Relaxed point defects in Ca3Si2As4 (P21/c)

Each is one defect in a periodic cell, named by the atoms that it adds and removes. Nearby atoms may have rearranged, and its site needn't be the most stable one. Unless it was free, the lattice is the bulk crystal's, which may come from another functional.

One Si vacancy (As48Ca36Si23, charge +2), relaxed in r2SCAN:
107
Lattice="-9.8957 0 6.6795 2.0565 0 13.2883 0 17.6821 0" pbc="T T T"
As -0.552 5.357 1.525
As -0.629 1.203 1.605
As -0.654 10.051 1.73
As -0.743 14.203 1.822
Si -2.436 4.615 2.78
Ca -3.042 1.082 3.318
Ca 0.429 16.624 3.303
Ca -3.115 9.904 3.426
Ca -3.403 14.437 3.431
Si -3.474 6.56 3.538
Si -0.186 13.082 3.859
As -1.875 3.517 4.831
As -5.238 5.527 4.823
As -1.946 7.638 4.95
As -5.509 1.082 5.021
As -5.645 9.945 5.004
As -1.95 16.468 5.104
As -2.033 12.385 5.177
As -5.959 14.386 5.204
Si -3.736 4.258 6.142
Ca -0.883 1.212 6.457
Si -7.737 15.394 6.474
Ca -8.038 1.087 6.628
Ca -7.774 5.622 6.617
Ca -0.516 5.6 6.582
Ca -0.856 9.889 6.641
As -0.306 15.5 6.635
Ca -4.348 7.801 6.69
Ca -8.132 9.874 6.682
Ca -4.707 12.104 6.768
Ca -4.441 16.61 6.753
Si -4.749 2.286 6.865
Si -8.762 13.443 7.233
Si -1.443 13.469 7.206
As -6.524 3.295 8.156
As 0.721 3.269 8.164
As -3.172 5.361 8.189
As -3.228 1.179 8.301
As 0.44 7.764 8.333
As -6.973 16.596 8.323
As -6.835 7.768 8.372
As -3.259 10.077 8.38
As -7.26 12.172 8.547
As 0.046 12.19 8.51
As -3.304 14.247 8.468
Si -5.04 4.598 9.471
Si -9.028 11.131 9.822
Si -1.739 11.152 9.792
Ca -9.109 3.253 9.917
Ca -1.845 3.267 9.913
Ca -9.38 7.778 9.94
Ca -2.097 7.791 9.909
Ca -5.678 1.067 10.021
Ca -2.292 16.669 10.041
Ca -5.722 9.915 10.087
Ca -5.974 14.438 10.058
Si -6.081 6.551 10.206
Si 1.197 6.562 10.175
Ca 1.344 14.323 10.163
Si -2.771 13.107 10.519
As -4.493 3.477 11.52
As -7.857 5.522 11.483
As -0.568 5.535 11.456
As -0.885 1.066 11.635
As -4.557 7.645 11.605
As -0.978 9.954 11.629
As -8.194 1.041 11.731
As -8.264 9.939 11.662
As -4.585 16.492 11.725
As -4.647 12.353 11.795
As -1.262 14.425 11.794
As -8.562 14.354 11.859
Si -6.364 4.236 12.793
Si 0.935 4.263 12.769
Si -3.04 15.408 13.134
Ca -3.137 5.604 13.217
Ca -3.422 1.098 13.257
Ca -6.962 7.787 13.346
Ca 0.316 7.798 13.325
Ca -3.473 9.891 13.298
Ca -6.976 16.582 13.343
Ca -7.291 12.074 13.428
Ca -0.034 12.092 13.411
Ca 0.242 16.619 13.395
Si -7.412 2.284 13.541
Si -0.089 2.289 13.479
Si -4.089 13.447 13.848
As -1.87 3.311 14.753
As -5.786 5.337 14.836
As -5.938 1.143 14.952
As -2.18 7.76 14.987
As -5.878 10.046 15.041
As -2.294 16.616 14.969
As -5.975 14.216 15.141
As -2.595 12.164 15.163
Si -7.656 4.61 16.123
Si -4.357 11.13 16.447
Ca -4.436 3.25 16.553
Ca -4.709 7.776 16.571
Ca -4.783 16.635 16.636
Ca -8.329 9.898 16.744
Ca -8.18 1.242 16.867
Si -5.387 13.083 17.189
As -7.041 3.566 18.2
As -7.171 7.641 18.265
As -7.218 16.505 18.347
As -7.243 12.3 18.484

One Si vacancy (As48Ca36Si23, charge +4), relaxed in r2SCAN:
107
Lattice="-9.8957 0 6.6795 2.0565 0 13.2883 0 17.6821 0" pbc="T T T"
As -0.649 1.28 1.538
As -0.545 5.366 1.501
As -0.668 10.095 1.777
As -0.717 14.283 1.856
Si -2.424 4.626 2.753
Ca -3.066 1.191 3.222
Ca -3.148 9.87 3.436
Ca -3.454 14.389 3.397
Si -3.479 6.551 3.533
Si -0.356 13.035 3.858
As -1.851 3.514 4.794
As -5.229 5.506 4.819
As -1.952 7.624 4.949
As -5.427 1.027 4.989
As -5.674 9.921 5.021
As 0.693 14.868 5.023
As -1.456 16.257 5.144
As -2.151 12.324 5.211
As -5.969 14.371 5.197
Si -3.709 4.249 6.118
Ca -0.75 1.328 6.431
Si -7.736 15.396 6.46
Ca -7.984 1.134 6.555
Ca -7.758 5.617 6.614
Ca -0.503 5.607 6.573
Ca -4.354 7.781 6.697
Ca -0.874 9.827 6.658
Ca -8.158 9.859 6.702
Ca -4.416 16.533 6.714
Si -4.693 2.26 6.827
Ca -4.791 12.064 6.794
Si -8.768 13.454 7.249
As -0.402 15.335 7.152
Si -1.551 13.263 7.297
As -6.474 3.266 8.124
As -3.139 1.087 8.178
As 0.75 3.283 8.15
As -3.149 5.347 8.165
As 0.447 7.765 8.332
As -6.857 16.609 8.26
As -6.845 7.775 8.372
As -3.266 10.08 8.397
As -3.36 14.169 8.519
As 0.032 12.126 8.572
As -7.292 12.198 8.597
Si -5.021 4.604 9.444
Ca -9.287 16.976 9.697
Ca -9.067 3.305 9.889
Ca -1.84 3.255 9.875
Ca -9.384 7.788 9.948
Ca -2.091 7.773 9.91
Si -1.764 11.1 9.859
Si -9.034 11.153 9.873
Ca -5.591 1.082 9.992
Ca -5.922 14.441 10.01
Ca -2.279 16.637 10.044
Ca -5.73 9.904 10.1
Ca 1.551 9.863 10.106
Si -6.076 6.552 10.191
Si 1.202 6.562 10.169
Ca 1.33 14.328 10.195
Si -2.8 13.065 10.58
As -0.567 5.532 11.423
As -4.462 3.49 11.497
As -7.84 5.53 11.48
As -0.903 1.063 11.608
As -4.559 7.648 11.59
As -8.112 1.07 11.71
As -0.992 9.924 11.683
As -8.274 9.957 11.697
As -4.583 16.481 11.73
As -4.71 12.368 11.838
As -1.278 14.408 11.813
Si 0.945 4.293 12.735
Si -6.33 4.255 12.776
Ca -3.132 5.625 13.188
Si -3.037 15.406 13.155
Ca -3.427 1.113 13.251
Ca 0.31 7.785 13.337
Ca -3.497 9.863 13.317
Si -0.123 2.34 13.409
Ca -6.95 7.772 13.357
Ca -0.038 12.097 13.427
Ca -6.939 16.633 13.361
Ca 0.21 16.637 13.368
Si -7.366 2.312 13.536
Ca -7.274 11.987 13.509
Si -4.103 13.455 13.874
As -1.878 3.351 14.71
As -5.756 5.338 14.827
As -5.926 1.151 14.963
As -2.19 7.754 14.989
As -2.287 16.63 14.991
As -5.893 10.019 15.08
As -6.011 14.212 15.133
As -2.614 12.148 15.165
Si -7.629 4.625 16.109
Ca -4.427 3.251 16.549
Si -4.369 11.112 16.467
Ca -4.716 7.748 16.586
Ca -4.795 16.629 16.632
Ca -8.187 1.253 16.86
Si -5.41 13.066 17.19
As -7.032 3.569 18.183
As -7.176 7.624 18.284
As -7.222 16.521 18.365
As -7.254 12.3 18.51

One Si vacancy (As48Ca36Si23, charge -2), relaxed in r2SCAN:
107
Lattice="-9.8957 0 6.6795 2.0565 0 13.2883 0 17.6821 0" pbc="T T T"
As -0.594 5.338 1.524
As -0.666 1.182 1.585
As -0.661 10.033 1.715
As -0.737 14.168 1.782
Si -2.459 4.574 2.814
Ca 0.502 7.774 3.247
Ca -3.072 1.02 3.336
Ca -3.147 9.848 3.328
Ca 0.426 16.612 3.28
Ca -3.345 14.434 3.445
Si -3.478 6.537 3.553
Si -0.147 13.108 3.87
As -5.255 5.521 4.837
As -1.895 3.458 4.858
As -1.952 7.665 4.943
As -5.558 1.062 5.02
As -5.589 9.966 5.011
As -1.994 16.548 4.976
As -5.955 14.346 5.189
As -1.778 12.958 5.587
Si -3.767 4.22 6.143
Si -0.641 15.088 6.231
Si -7.73 15.369 6.471
Ca -8.112 1.025 6.561
Ca -0.817 0.981 6.582
Ca -7.823 5.55 6.593
Ca -0.552 5.576 6.561
Ca -4.334 7.828 6.704
Ca -8.123 9.898 6.668
Ca -0.832 10.088 6.721
Ca -4.54 12.167 6.808
Ca -4.412 16.519 6.772
Si -4.8 2.256 6.864
Si -8.742 13.409 7.22
As 0.697 3.264 8.127
As 0.137 16.3 8.146
As -6.572 3.276 8.154
As -3.202 5.338 8.186
As -3.278 1.177 8.273
As -6.855 7.726 8.348
As 0.421 7.701 8.321
As -7.002 16.61 8.296
As -3.243 10.037 8.403
As -7.253 12.127 8.545
As -3.496 14.259 8.519
As 0.237 11.988 8.617
Si -5.076 4.57 9.461
Si -9.041 11.128 9.821
Si -1.629 11.188 9.754
Ca -9.143 3.222 9.908
Ca -1.862 3.223 9.891
Ca -2.1 7.792 9.911
Ca -2.26 16.503 9.936
Ca 1.538 0.925 9.965
Ca -5.68 0.996 10.012
Ca 1.217 14.304 10.016
Ca -5.725 9.922 10.076
Ca 1.549 9.881 10.073
Ca -5.951 14.442 10.081
Si -6.104 6.53 10.196
Si 1.187 6.519 10.163
Si -2.815 13.109 10.404
As -4.516 3.454 11.51
As -7.88 5.509 11.477
As -0.592 5.511 11.451
As -4.581 7.613 11.601
As -8.176 1.072 11.678
As -0.924 1.06 11.65
As -8.281 9.903 11.652
As -1.017 9.894 11.654
As -4.651 12.294 11.808
As -8.509 14.409 11.771
As -1.311 14.356 11.816
As -4.621 16.505 11.782
Si -6.383 4.223 12.795
Si 0.897 4.223 12.765
Si -3.067 15.369 13.109
Ca -3.163 5.562 13.208
Ca -3.441 1.033 13.263
Ca -6.984 7.787 13.35
Ca 0.301 7.799 13.292
Ca -3.483 9.898 13.285
Ca -0.029 12.078 13.345
Ca 0.217 16.558 13.348
Ca -7.11 16.54 13.397
Si -7.42 2.262 13.521
Si -0.144 2.266 13.483
Ca -7.378 12.087 13.461
Si -4.093 13.404 13.831
As -1.91 3.296 14.782
As -5.819 5.326 14.844
As -5.934 1.162 14.956
As -2.192 7.699 14.975
As -5.852 9.997 15.047
As -2.292 16.563 14.956
As -5.955 14.17 15.129
As -2.571 12.141 15.176
Si -7.693 4.549 16.124
Si -4.349 11.117 16.441
Ca -4.477 3.224 16.562
Ca -4.704 7.772 16.585
Ca -4.787 16.583 16.616
Si -5.405 13.063 17.177
As -7.143 3.423 18.161
As -7.166 7.58 18.271
As -7.213 16.425 18.325
As -7.255 12.297 18.482

One Si vacancy (As48Ca36Si23, charge -4), relaxed in r2SCAN:
107
Lattice="-9.8957 0 6.6795 2.0565 0 13.2883 0 17.6821 0" pbc="T T T"
As -0.595 5.347 1.532
As -0.674 1.176 1.621
As -0.599 10.001 1.659
As -0.701 14.157 1.799
Si -2.461 4.575 2.829
Ca -3.076 0.951 3.393
Ca -3.061 9.95 3.367
Ca 0.387 16.526 3.405
Si -3.467 6.55 3.544
Ca -3.322 14.376 3.456
Si -0.204 13.034 3.907
As -5.252 5.535 4.834
As -1.898 3.454 4.869
As -1.932 7.631 4.937
As -5.595 1.088 5.037
As -5.602 9.953 4.991
As -2.087 12.229 4.964
As -2.021 16.477 5.056
As -5.948 14.358 5.183
Si -3.767 4.232 6.146
Si -7.717 15.376 6.483
Ca -0.821 0.919 6.582
Ca -8.133 1.011 6.588
Ca -7.825 5.569 6.584
Ca -0.544 5.576 6.562
Ca -8.098 9.918 6.629
Ca -0.868 10.081 6.624
Ca -4.319 7.844 6.683
Ca -4.43 12.181 6.743
Si -0.763 14.978 6.681
Ca -4.42 16.539 6.777
Si -4.813 2.275 6.873
Si -8.723 13.413 7.223
As 0.708 3.292 8.131
As -6.579 3.298 8.166
As -3.198 5.347 8.192
As -3.288 1.207 8.282
As -6.832 7.718 8.337
As 0.424 7.712 8.32
As -7.028 16.612 8.329
As 0.27 16.59 8.334
As -3.239 10.025 8.404
As 0.189 12.029 8.524
As -7.208 12.114 8.495
As -3.469 14.315 8.518
Si -5.067 4.573 9.475
Si -1.629 11.21 9.717
Si -9.01 11.138 9.781
Ca -9.151 3.225 9.918
Ca -1.844 3.224 9.894
Ca -9.379 7.779 9.908
Ca -2.089 7.811 9.914
Ca -5.686 0.994 10.018
Ca 1.535 9.932 10.038
Ca 1.2 14.357 9.983
Ca -2.227 16.543 9.957
Ca -5.716 9.931 10.053
Ca -5.992 14.423 10.097
Si -6.091 6.537 10.198
Si 1.194 6.535 10.163
Si -2.814 13.13 10.379
As -4.506 3.459 11.523
As -7.868 5.516 11.483
As -0.587 5.523 11.458
As -4.569 7.618 11.606
As -8.254 9.886 11.616
As -1.006 9.929 11.637
As -8.174 1.094 11.679
As -0.909 1.079 11.681
As -4.654 12.284 11.77
As -8.582 14.347 11.85
As -1.317 14.35 11.822
As -4.638 16.515 11.781
Si -6.378 4.225 12.808
Si 0.896 4.226 12.78
Si -3.088 15.365 13.099
Ca -3.15 5.575 13.226
Ca -3.432 1.02 13.273
Ca -6.982 7.815 13.341
Ca 0.314 7.832 13.287
Ca -3.473 9.926 13.28
Ca -7.376 12.091 13.415
Ca -0.01 12.09 13.374
Ca -7.178 16.526 13.399
Ca 0.232 16.543 13.371
Si -7.417 2.263 13.536
Si -0.144 2.271 13.518
Si -4.124 13.396 13.797
As -1.911 3.294 14.811
As -5.817 5.35 14.849
As -5.904 1.184 14.954
As -2.17 7.724 14.973
As -5.85 10.01 15.036
As -2.293 16.537 14.954
As -2.595 12.173 15.127
As -5.971 14.177 15.119
Si -7.689 4.565 16.129
Si -4.335 11.133 16.43
Ca -4.476 3.236 16.562
Ca -4.687 7.796 16.569
Ca -4.791 16.58 16.611
Ca -8.34 0.952 16.66
Si -5.402 13.078 17.166
As -7.135 3.448 18.177
As -7.161 7.607 18.251
As -7.201 16.423 18.339
As -7.261 12.328 18.463

One Si vacancy (As48Ca36Si23, charge +1, atomic moments summing to 0.3 μB), loosely relaxed in r2SCAN:
107
Lattice="-9.8957 0 6.6795 2.0565 0 13.2883 0 17.6821 0" pbc="T T T"
As -0.564 5.358 1.535
As -0.637 1.201 1.62
As -0.653 10.042 1.724
As -0.733 14.198 1.821
Si -2.441 4.608 2.805
Ca -3.057 1.07 3.339
Ca 0.422 16.608 3.337
Ca -3.108 9.917 3.427
Ca -3.39 14.439 3.436
Si -3.472 6.562 3.547
Si -0.158 13.081 3.859
As -5.244 5.534 4.828
As -1.877 3.503 4.856
As -5.54 1.101 5.028
As -1.944 7.646 4.956
As -5.641 9.946 5.003
As -2.015 16.489 5.068
As -2.004 12.405 5.187
As -5.956 14.383 5.202
Si -3.747 4.256 6.147
Ca -0.867 1.14 6.506
Si -7.728 15.398 6.484
Ca -8.056 1.076 6.631
Ca -7.792 5.608 6.612
Ca -0.523 5.596 6.586
Ca -0.852 9.907 6.642
As -0.264 15.568 6.603
Ca -4.348 7.802 6.692
Ca -8.137 9.887 6.669
Ca -4.681 12.111 6.763
Ca -4.443 16.618 6.751
Si -4.772 2.29 6.871
Si -8.755 13.442 7.225
Si -1.4 13.529 7.206
As -6.543 3.3 8.167
As 0.719 3.278 8.161
As -3.18 5.361 8.194
As -3.239 1.189 8.296
As 0.438 7.764 8.335
As -6.976 16.596 8.338
As -6.838 7.761 8.367
As -3.256 10.069 8.379
As -7.251 12.155 8.526
As 0.059 12.196 8.507
As -3.297 14.25 8.462
Si -5.048 4.595 9.477
Si -9.022 11.125 9.812
Si -1.729 11.155 9.779
Ca -9.121 3.249 9.926
Ca -1.843 3.257 9.911
Ca -9.38 7.774 9.937
Ca -2.098 7.789 9.909
Ca -5.676 1.057 10.024
Ca -2.221 16.659 10.022
Ca -5.721 9.917 10.083
Ca -5.972 14.429 10.061
Ca 1.314 14.406 10.112
Si -6.083 6.551 10.207
Si 1.195 6.561 10.178
Si -2.763 13.108 10.511
As -4.495 3.478 11.526
As -7.86 5.525 11.486
As -0.575 5.537 11.461
As -4.558 7.643 11.608
As -0.974 9.953 11.622
As -8.192 1.054 11.729
As -0.882 1.082 11.655
As -8.26 9.929 11.656
As -4.585 16.49 11.718
As -4.631 12.339 11.788
As -8.502 14.311 11.83
As -1.261 14.408 11.809
Si -6.368 4.237 12.799
Si 0.923 4.257 12.778
Si -3.038 15.408 13.123
Ca -3.141 5.6 13.226
Ca -3.417 1.085 13.257
Ca -6.964 7.791 13.346
Ca 0.317 7.799 13.323
Ca -3.469 9.895 13.296
Ca -7.282 12.075 13.417
Ca -0.026 12.095 13.405
Ca -7.021 16.577 13.369
Ca 0.247 16.618 13.389
Si -7.413 2.284 13.547
Si -0.105 2.292 13.502
Si -4.08 13.446 13.841
As -1.883 3.318 14.779
As -5.797 5.345 14.841
As -5.919 1.158 14.947
As -2.177 7.76 14.991
As -5.872 10.041 15.041
As -2.287 16.605 14.966
As -5.966 14.211 15.13
As -2.588 12.162 15.163
Si -7.666 4.603 16.128
Si -4.356 11.136 16.446
Ca -4.449 3.253 16.555
Ca -4.707 7.776 16.572
Ca -4.781 16.632 16.633
Ca -8.328 9.91 16.74
Ca -8.227 1.157 16.803
Si -5.392 13.092 17.183
As -7.074 3.53 18.193
As -7.171 7.642 18.264
As -7.2 16.497 18.355
As -7.263 12.328 18.463

One Si vacancy (As48Ca36Si23, charge -1, atomic moments summing to 0.5 μB), loosely relaxed in r2SCAN:
107
Lattice="-9.8957 0 6.6795 2.0565 0 13.2883 0 17.6821 0" pbc="T T T"
As -0.593 5.34 1.518
As -0.662 1.181 1.586
As -0.675 10.042 1.73
As -0.743 14.165 1.835
Si -2.455 4.567 2.805
Ca 0.497 7.762 3.24
Ca -3.067 1.022 3.335
Ca -3.17 9.816 3.314
Ca 0.44 16.626 3.281
Ca -3.349 14.418 3.449
Si -3.49 6.523 3.537
Si -0.127 13.124 3.939
As -5.262 5.516 4.827
As -1.893 3.455 4.851
As -1.964 7.645 4.929
As -5.551 1.057 5.018
As -5.596 9.967 5.012
As -1.985 16.51 4.984
As -5.952 14.335 5.195
As -1.643 13.004 5.863
Si -3.766 4.218 6.134
Si -0.55 15.179 6.279
Si -7.735 15.361 6.476
Ca -8.105 1.031 6.563
Ca -0.815 0.999 6.571
Ca -7.832 5.555 6.586
Ca -0.552 5.562 6.555
Ca -4.356 7.797 6.692
Ca -8.138 9.889 6.666
Ca -0.841 9.892 6.715
Ca -4.587 12.156 6.843
Ca -4.416 16.531 6.769
Si -4.798 2.256 6.861
Si -8.766 13.406 7.228
As -6.571 3.278 8.145
As 0.701 3.267 8.124
As -3.2 5.333 8.179
As 0.178 16.363 8.184
As -3.273 1.175 8.267
As -6.865 7.726 8.345
As 0.424 7.696 8.32
As -6.999 16.603 8.294
As -3.27 10.014 8.382
As 0.1 12.042 8.474
As -3.477 14.262 8.507
As -7.279 12.126 8.552
Si -5.074 4.567 9.455
Si -1.717 11.185 9.735
Si -9.06 11.132 9.844
Ca -9.136 3.224 9.902
Ca -1.86 3.221 9.889
Ca -2.109 7.773 9.908
Ca -2.251 16.522 9.939
Ca -5.678 1.003 10.008
Ca 1.54 9.894 10.034
Ca 1.222 14.333 10.02
Ca -5.744 9.908 10.074
Ca -5.943 14.449 10.072
Si -6.104 6.526 10.189
Si 1.187 6.516 10.168
Si -2.834 13.126 10.415
As -0.594 5.514 11.45
As -4.515 3.45 11.503
As -7.878 5.509 11.474
As -0.915 1.055 11.648
As -4.581 7.614 11.597
As -0.998 9.929 11.61
As -8.173 1.075 11.677
As -8.29 9.89 11.658
As -4.654 12.295 11.807
As -1.306 14.347 11.816
As -8.461 14.441 11.785
As -4.605 16.503 11.774
Si -6.379 4.222 12.79
Si 0.899 4.223 12.762
Si -3.062 15.366 13.11
Ca -3.169 5.548 13.203
Ca -3.429 1.036 13.262
Ca -6.977 7.772 13.345
Ca 0.3 7.797 13.292
Ca -3.486 9.894 13.271
Ca -7.337 12.085 13.406
Ca -0.033 12.085 13.365
Ca -7.081 16.569 13.398
Ca 0.221 16.564 13.353
Si -7.415 2.264 13.52
Si -0.139 2.264 13.479
Si -4.094 13.406 13.835
As -1.904 3.289 14.778
As -5.816 5.326 14.842
As -5.919 1.168 14.954
As -2.205 7.692 14.959
As -5.868 10.013 15.037
As -2.286 16.548 14.966
As -5.962 14.168 15.129
As -2.575 12.131 15.178
Si -7.689 4.551 16.119
Si -4.357 11.116 16.443
Ca -8.342 0.949 16.649
Ca -4.471 3.222 16.558
Ca -4.716 7.77 16.575
Ca -4.785 16.588 16.619
Si -5.405 13.064 17.175
As -7.138 3.432 18.159
As -7.179 7.606 18.258
As -7.211 16.422 18.332
As -7.265 12.292 18.465

One Si vacancy (As48Ca36Si23, charge -3, atomic moments summing to 0.4 μB), loosely relaxed in r2SCAN:
107
Lattice="-9.8957 0 6.6795 2.0565 0 13.2883 0 17.6821 0" pbc="T T T"
As -0.59 5.341 1.532
As -0.674 1.164 1.628
As -0.599 10.01 1.663
As -0.715 14.167 1.805
Si -2.459 4.573 2.823
Ca -3.087 0.977 3.375
Ca -3.073 9.929 3.362
Ca -3.352 14.347 3.444
Ca 0.397 16.55 3.369
Si -3.47 6.544 3.542
Si -0.266 13.008 3.895
As -5.252 5.528 4.832
As -1.901 3.448 4.865
As -1.935 7.623 4.935
As -5.582 1.069 5.04
As -5.609 9.953 4.994
As -2.13 12.206 4.953
As -2.021 16.471 5.069
As -5.955 14.357 5.192
Si -3.767 4.231 6.146
Si -7.729 15.371 6.481
Ca -8.124 1.017 6.596
Ca -0.819 1 6.583
Ca -7.821 5.571 6.585
Ca -0.544 5.576 6.562
Ca -8.098 9.915 6.638
Ca -0.879 10.073 6.624
Si -0.639 15.24 6.577
Ca -4.322 7.84 6.684
Ca -4.447 12.174 6.751
Ca -4.443 16.535 6.798
Si -4.807 2.271 6.873
Si -8.735 13.414 7.23
As 0.71 3.283 8.134
As -6.575 3.291 8.162
As -3.198 5.343 8.191
As -3.282 1.196 8.282
As -6.835 7.721 8.34
As 0.421 7.709 8.322
As -7.03 16.598 8.338
As 0.277 16.578 8.315
As -3.245 10.027 8.409
As 0.187 12.019 8.528
As -7.219 12.138 8.521
As -3.401 14.316 8.484
Si -5.067 4.573 9.472
Si -1.629 11.198 9.722
Si -9.014 11.136 9.794
Ca -9.145 3.226 9.918
Ca -1.849 3.227 9.901
Ca -9.381 7.781 9.912
Ca -2.093 7.807 9.914
Ca -5.684 1.005 10.018
Ca 1.535 9.922 10.042
Ca 1.212 14.324 9.997
Ca -2.232 16.552 9.964
Ca -5.718 9.924 10.059
Ca -5.937 14.432 10.071
Si -6.093 6.535 10.197
Si 1.191 6.531 10.164
Si -2.799 13.13 10.378
As -4.507 3.455 11.52
As -7.87 5.512 11.482
As -0.585 5.514 11.46
As -4.572 7.613 11.607
As -8.257 9.893 11.627
As -1.006 9.928 11.64
As -8.176 1.079 11.681
As -0.904 1.069 11.675
As -4.661 12.301 11.758
As -1.308 14.356 11.819
As -4.627 16.513 11.776
As -8.685 14.333 11.912
Si -6.377 4.225 12.803
Si 0.899 4.222 12.781
Si -3.077 15.363 13.104
Ca -3.15 5.571 13.223
Ca -3.428 1.03 13.271
Ca -6.983 7.805 13.345
Ca 0.314 7.827 13.29
Ca -3.479 9.917 13.273
Ca -7.379 12.071 13.447
Ca -0.014 12.086 13.374
Ca -7.122 16.539 13.395
Ca 0.227 16.54 13.368
Si -7.413 2.263 13.532
Si -0.14 2.263 13.514
Si -4.124 13.397 13.794
As -1.908 3.285 14.805
As -5.814 5.339 14.849
As -5.906 1.174 14.952
As -2.175 7.717 14.97
As -5.85 10.006 15.036
As -2.293 16.543 14.962
As -2.603 12.163 15.117
As -5.969 14.177 15.118
Si -7.686 4.563 16.131
Si -4.339 11.127 16.431
Ca -4.474 3.23 16.566
Ca -4.69 7.79 16.571
Ca -4.792 16.578 16.617
Ca -8.323 0.976 16.673
Si -5.402 13.073 17.169
As -7.13 3.443 18.179
As -7.163 7.603 18.252
As -7.208 16.429 18.339
As -7.259 12.321 18.471

One As vacancy (As47Ca36Si24, charge -1), relaxed in r2SCAN:
107
Lattice="-9.8957 0 6.6795 2.0565 0 13.2883 0 17.6821 0" pbc="T T T"
As -0.58 5.367 1.518
As -0.654 1.193 1.607
As -0.64 10.054 1.722
As -0.712 14.197 1.806
Si -2.451 4.594 2.796
Ca -3.065 0.995 3.329
Ca 0.475 16.623 3.282
Ca -3.133 9.951 3.392
Ca -3.389 14.416 3.41
Si -3.475 6.562 3.525
Si -0.123 13.096 3.842
As -1.89 3.478 4.841
As -5.245 5.54 4.818
As -1.943 7.653 4.928
As -5.538 1.092 5.023
As -5.641 9.937 5
As -1.918 16.462 5.023
As -1.983 12.322 5.111
As -5.946 14.371 5.191
Si -3.751 4.249 6.132
Si -0.372 15.384 6.427
Si -7.702 15.394 6.479
Ca -8.069 1.053 6.613
Ca -0.796 1.054 6.564
Ca -7.822 5.574 6.578
Ca -0.539 5.592 6.557
Ca -8.141 9.906 6.642
Ca -0.831 9.915 6.631
Ca -4.346 7.81 6.666
Ca -4.644 12.116 6.726
Ca -4.391 16.592 6.727
Si -4.78 2.289 6.868
Si -1.41 13.437 7.145
Si -8.738 13.441 7.21
As 0.727 3.313 8.121
As -6.552 3.307 8.159
As -3.185 5.367 8.179
As -3.25 1.201 8.267
As -6.856 7.726 8.325
As 0.433 7.752 8.321
As -3.257 10.046 8.332
As -6.914 16.572 8.328
As 0.32 16.598 8.291
As -3.276 14.217 8.355
As -7.213 12.15 8.513
As 0.017 12.142 8.509
Si -5.052 4.6 9.465
Si -8.991 11.144 9.791
Si -1.836 11.24 9.799
Ca -1.838 3.25 9.887
Ca -9.129 3.251 9.91
Ca -9.373 7.796 9.927
Ca -2.102 7.815 9.893
Ca -5.731 9.874 9.942
Ca -5.65 1.021 10.02
Ca -2.184 16.573 9.972
Ca 1.502 9.929 10.061
Ca -5.858 14.402 10.069
Ca 1.276 14.43 10.076
Si -6.09 6.559 10.193
Si 1.191 6.553 10.165
Si -3.043 13.126 10.507
As -0.584 5.54 11.448
As -4.488 3.486 11.51
As -7.86 5.543 11.48
As -0.88 1.088 11.642
As -4.565 7.689 11.583
As -8.177 9.987 11.643
As -1.055 9.965 11.625
As -8.155 1.098 11.674
As -4.594 16.463 11.72
As -1.349 14.329 11.789
As -8.478 14.37 11.802
Si -6.361 4.25 12.789
Si 0.915 4.25 12.761
Si -3.145 15.223 13.137
Ca -3.407 1.012 13.233
Ca -3.148 5.605 13.208
Ca -6.961 7.819 13.342
Ca 0.291 7.826 13.308
Ca -3.521 9.986 13.343
Ca -0.055 12.115 13.377
Ca -7.03 16.602 13.41
Ca 0.184 16.565 13.352
Si -7.396 2.292 13.518
Si -0.114 2.285 13.486
Ca -7.27 12.135 13.537
Si -4.321 13.227 13.708
As -1.89 3.304 14.77
As -5.796 5.364 14.835
As -5.87 1.212 14.927
As -2.33 16.533 14.934
As -2.193 7.763 14.972
As -5.907 10.025 15.088
As -2.621 12.18 15.145
As -6.011 14.27 15.206
Si -7.669 4.597 16.113
Si -4.35 11.154 16.449
Ca -4.445 3.25 16.545
Ca -4.714 7.784 16.577
Ca -4.793 16.615 16.629
Ca -8.277 1.033 16.665
Si -5.416 13.107 17.168
As -7.11 3.479 18.158
As -7.192 7.644 18.263
As -7.197 16.493 18.398
As -7.266 12.323 18.474
